Relaxed surfaces of HfMn3Si4Co8 (Pm-3m)

Miller indices refer to the conventional cell with roughly a = 5.7 Å. A slab's termination, or an adsorbate's site, needn't be the most stable one. Unless it was free, the lattice is the bulk crystal's, which may come from another functional.

A (110) slab (24 Co, 3 Hf, 9 Mn and 12 Si atoms, net moment 53.3 μB), relaxed in r2SCAN with the first 16 atoms held:
48
Lattice="5.6772 0 0 0 8.0288 0 0 0 25.0739" pbc="T T F"
Co 1.446 4.014 11.514
Co 4.231 4.014 11.514
Co 1.446 0 11.59
Co 4.231 0 11.59
Si 0 2.007 11.552
Mn 2.839 2.007 11.552
Si 0 6.022 11.552
Mn 2.839 6.022 11.552
Mn 0 0 13.559
Si 2.839 0 13.559
Co 1.446 1.969 13.559
Co 4.231 1.969 13.559
Hf 0 4.014 13.559
Si 2.839 4.014 13.559
Co 1.446 6.059 13.559
Co 4.231 6.059 13.559
Co 1.366 0 7.468
Co 4.311 0 7.468
Mn 2.839 2.027 7.508
Mn 2.839 6.002 7.508
Si 0 2.081 7.615
Co 1.352 4.014 7.588
Co 4.325 4.014 7.588
Si 0 5.948 7.615
Hf 0 0 9.522
Si 2.839 0 9.493
Si 2.839 4.014 9.474
Co 1.452 2.049 9.565
Co 4.225 2.049 9.565
Mn 0 4.014 9.572
Co 1.452 5.979 9.565
Co 4.225 5.979 9.565
Mn 2.839 1.991 15.506
Mn 2.839 6.038 15.506
Co 1.392 0 15.576
Co 4.285 0 15.576
Si 0 1.981 15.624
Co 1.44 4.014 15.589
Co 4.237 4.014 15.589
Si 0 6.047 15.624
Si 2.839 0 17.497
Co 1.521 2.005 17.471
Co 4.156 2.005 17.471
Si 2.839 4.014 17.48
Co 1.521 6.024 17.471
Co 4.156 6.024 17.471
Mn 0 4.014 17.643
Hf 0 0 17.84

A (210) slab (40 Co, 5 Hf, 15 Mn and 20 Si atoms, net moment 91.7 μB), relaxed in r2SCAN with the first 32 atoms held:
80
Lattice="5.6772 0 0 0 12.6947 0 0 0 27.0719" pbc="T T F"
Co 1.446 5.725 11.284
Co 4.231 5.725 11.284
Co 1.446 12.096 11.332
Co 4.231 12.096 11.332
Mn 0 1.269 11.955
Si 2.839 1.269 11.955
Si 0 7.617 11.955
Mn 2.839 7.617 11.955
Co 1.446 3.138 12.578
Co 4.231 3.138 12.578
Co 1.446 9.509 12.626
Co 4.231 9.509 12.626
Hf 0 5.078 13.225
Si 2.839 5.078 13.225
Si 0 11.425 13.225
Mn 2.839 11.425 13.225
Co 1.446 0.647 13.823
Co 4.231 0.647 13.823
Co 1.446 7.018 13.871
Co 4.231 7.018 13.871
Si 0 2.539 14.494
Mn 2.839 2.539 14.494
Mn 0 8.886 14.494
Si 2.839 8.886 14.494
Co 1.446 10.755 15.117
Co 4.231 10.755 15.117
Co 1.446 4.431 15.165
Co 4.231 4.431 15.165
Hf 0 0 15.764
Si 2.839 0 15.764
Si 0 6.347 15.764
Mn 2.839 6.347 15.764
Co 1.552 0.532 7.627
Co 4.125 0.532 7.627
Co 1.313 6.852 7.631
Co 4.364 6.852 7.631
Hf 0 2.592 7.933
Mn 2.839 8.856 8.081
Si 0 8.789 8.207
Si 2.839 2.495 8.275
Co 1.385 10.883 8.661
Co 4.293 10.883 8.661
Co 1.54 4.486 8.758
Co 4.137 4.486 8.758
Si 0 0.055 9.413
Si 2.839 6.371 9.401
Mn 0 6.302 9.459
Mn 2.839 12.687 9.488
Co 1.379 1.935 10.05
Co 4.298 1.935 10.05
Co 1.454 8.216 10.061
Co 4.223 8.216 10.061
Si 0 3.832 10.612
Hf 0 10.178 10.636
Si 2.839 10.178 10.623
Mn 2.839 3.809 10.698
Co 1.465 1.925 16.418
Co 4.212 1.925 16.418
Co 1.39 8.237 16.415
Co 4.287 8.237 16.415
Mn 2.839 10.157 16.949
Mn 0 3.795 16.992
Si 0 10.101 17.047
Si 2.839 3.775 17.086
Co 1.434 5.694 17.631
Co 4.243 5.694 17.631
Co 1.424 12.051 17.698
Co 4.254 12.051 17.698
Si 2.839 7.661 18.211
Si 0 1.306 18.258
Mn 2.839 1.22 18.439
Hf 0 7.568 18.611
Co 1.509 9.555 18.819
Co 4.169 9.555 18.819
Co 1.37 3.153 18.878
Co 4.308 3.153 18.878
Si 0 4.914 19.364
Si 2.839 11.31 19.367
Mn 2.839 5.101 19.546
Mn 0 11.405 19.601

A (211) slab (40 Co, 5 Hf, 15 Mn and 20 Si atoms, net moment 89.7 μB), relaxed in r2SCAN with the first 32 atoms held:
80
Lattice="8.0288 0 0 0 9.8333 0 0 0 25.4953" pbc="T T F"
Mn 2.007 0 11.02
Mn 6.022 0 11.02
Co 1.969 2.443 10.998
Co 6.059 2.443 10.998
Si 2.007 4.917 11.02
Si 6.022 4.917 11.02
Co 2.045 7.39 11.042
Co 5.984 7.39 11.042
Co 0 0.835 12.135
Co 4.014 0.773 12.179
Mn 0 3.278 12.179
Hf 4.014 3.278 12.179
Co 0 5.721 12.223
Co 4.014 5.782 12.179
Si 0 8.194 12.179
Si 4.014 8.194 12.179
Si 2.007 1.639 13.338
Si 6.022 1.639 13.338
Mn 2.007 6.556 13.338
Mn 6.022 6.556 13.338
Co 2.045 8.998 13.316
Co 5.984 8.998 13.316
Co 1.969 4.113 13.36
Co 6.059 4.113 13.36
Hf 0 0 14.497
Mn 4.014 0 14.497
Co 4.014 2.443 14.541
Co 0 2.505 14.497
Si 0 4.917 14.497
Si 4.014 4.917 14.497
Co 0 7.329 14.497
Co 4.014 7.39 14.453
Hf 4.014 9.763 7.372
Co 0 2.484 7.642
Co 0 7.222 7.581
Mn 0 9.796 7.55
Co 4.014 2.491 7.697
Si 0 4.833 7.658
Si 4.014 4.839 7.669
Co 4.014 7.224 7.715
Co 2.063 5.793 8.62
Co 5.965 5.793 8.62
Co 2.043 0.822 8.701
Co 5.986 0.822 8.701
Mn 1.995 3.31 8.656
Mn 6.034 3.31 8.656
Si 2.002 8.226 8.689
Si 6.026 8.226 8.689
Si 0 1.644 9.823
Co 4.014 9.022 9.817
Si 4.014 1.607 9.851
Co 0 4.05 9.915
Co 4.014 4.109 9.863
Mn 4.014 6.547 9.923
Hf 0 6.564 9.862
Co 0 9.077 9.874
Mn 2.011 3.288 15.606
Mn 6.018 3.288 15.606
Co 2.023 5.73 15.582
Co 6.006 5.73 15.582
Co 2.052 0.848 15.66
Co 5.977 0.848 15.66
Si 2.025 8.18 15.669
Si 6.004 8.18 15.669
Mn 0 6.475 16.734
Co 0 4.015 16.81
Co 4.014 4 16.833
Co 0 8.98 16.841
Co 4.014 9.069 16.769
Si 0 1.629 16.858
Si 4.014 1.629 16.863
Hf 4.014 6.571 17.06
Co 2.002 2.587 17.81
Co 6.027 2.587 17.81
Si 1.927 4.92 17.801
Si 6.101 4.92 17.801
Co 1.815 7.341 17.906
Co 6.214 7.341 17.906
Mn 1.995 0.052 17.981
Mn 6.033 0.052 17.981

A (221) slab (48 Co, 6 Hf, 18 Mn and 24 Si atoms, net moment 108.5 μB), relaxed in r2SCAN with the first 36 atoms held:
96
Lattice="8.0288 0 0 4.0144 12.0433 0 0 0 26.3902" pbc="T T F"
Co 8.029 4.721 11.249
Co 4.014 4.696 11.321
Co 6.059 10.73 11.285
Co 9.998 10.73 11.285
Si 0 0 11.749
Si 4.014 0 11.749
Mn 2.007 6.022 11.749
Mn 6.022 6.022 11.749
Co 2.045 1.313 12.213
Co 5.984 1.313 12.213
Co 4.014 7.322 12.249
Co 8.029 7.347 12.178
Mn 4.014 2.676 12.695
Hf 8.029 2.676 12.695
Si 6.022 8.698 12.695
Si 10.036 8.698 12.695
Co 8.029 10.074 13.142
Co 2.045 4.04 13.177
Co 5.984 4.04 13.177
Co 4.014 10.049 13.213
Si 4.014 5.353 13.641
Si 8.029 5.353 13.641
Mn 6.022 11.374 13.641
Mn 10.036 11.374 13.641
Co 8.029 0.631 14.141
Co 4.014 0.656 14.07
Co 5.984 6.665 14.106
Co 10.074 6.665 14.106
Si 2.007 2.007 14.588
Si 6.022 2.007 14.588
Mn 4.014 8.029 14.588
Hf 8.029 8.029 14.588
Co 4.014 3.383 15.034
Co 8.029 3.358 15.105
Co 5.984 9.392 15.07
Co 10.074 9.392 15.07
Co 2 0.063 7.665
Co 6.029 0.063 7.665
Mn 5.864 7.232 7.999
Mn 10.195 7.232 7.999
Si 4.015 1.322 8.112
Si 8.029 1.374 8.077
Co 4.015 8.826 8.426
Co 2.003 2.563 8.503
Co 6.026 2.563 8.503
Co 8.029 8.73 8.5
Hf 4.015 4.148 8.639
Mn 8.029 4.098 8.809
Si 6.064 10.066 8.953
Si 9.994 10.067 8.953
Co 8.029 11.335 9.315
Co 4.015 11.415 9.26
Co 2.016 5.348 9.501
Co 6.013 5.348 9.501
Si 8.029 6.645 9.784
Mn 2.024 0.656 9.921
Mn 6.005 0.657 9.921
Si 4.015 6.672 9.874
Co 8.029 2.021 10.307
Co 4.015 2.052 10.348
Co 6.07 7.988 10.327
Co 9.988 7.988 10.327
Si 2.041 3.357 10.769
Si 5.988 3.357 10.769
Hf 4.014 9.367 10.786
Mn 8.029 9.363 10.798
Mn 2.017 4.689 15.513
Mn 6.013 4.689 15.514
Si 4.014 10.69 15.599
Si 8.028 10.69 15.576
Co 8.029 5.967 16.009
Co 4.015 6.053 16.039
Co 5.984 11.994 15.982
Co 10.073 11.993 15.983
Mn 8.027 1.341 16.445
Hf 4.014 1.337 16.495
Si 6.032 7.366 16.537
Si 10.026 7.366 16.538
Co 4.014 8.637 16.868
Co 8.029 8.703 16.944
Co 1.962 2.749 17.036
Co 6.064 2.751 17.039
Si 4.014 4.029 17.363
Si 8.03 4.01 17.399
Mn 5.989 9.945 17.517
Mn 10.069 9.943 17.518
Co 2.04 5.301 17.803
Co 5.991 5.301 17.804
Co 4.015 11.45 17.887
Co 8.028 11.388 17.96
Si 1.95 0.681 18.239
Si 6.076 0.677 18.242
Mn 8.031 6.706 18.346
Hf 4.014 6.849 18.455
Co 8.028 1.985 18.688
Co 4.015 1.996 18.804
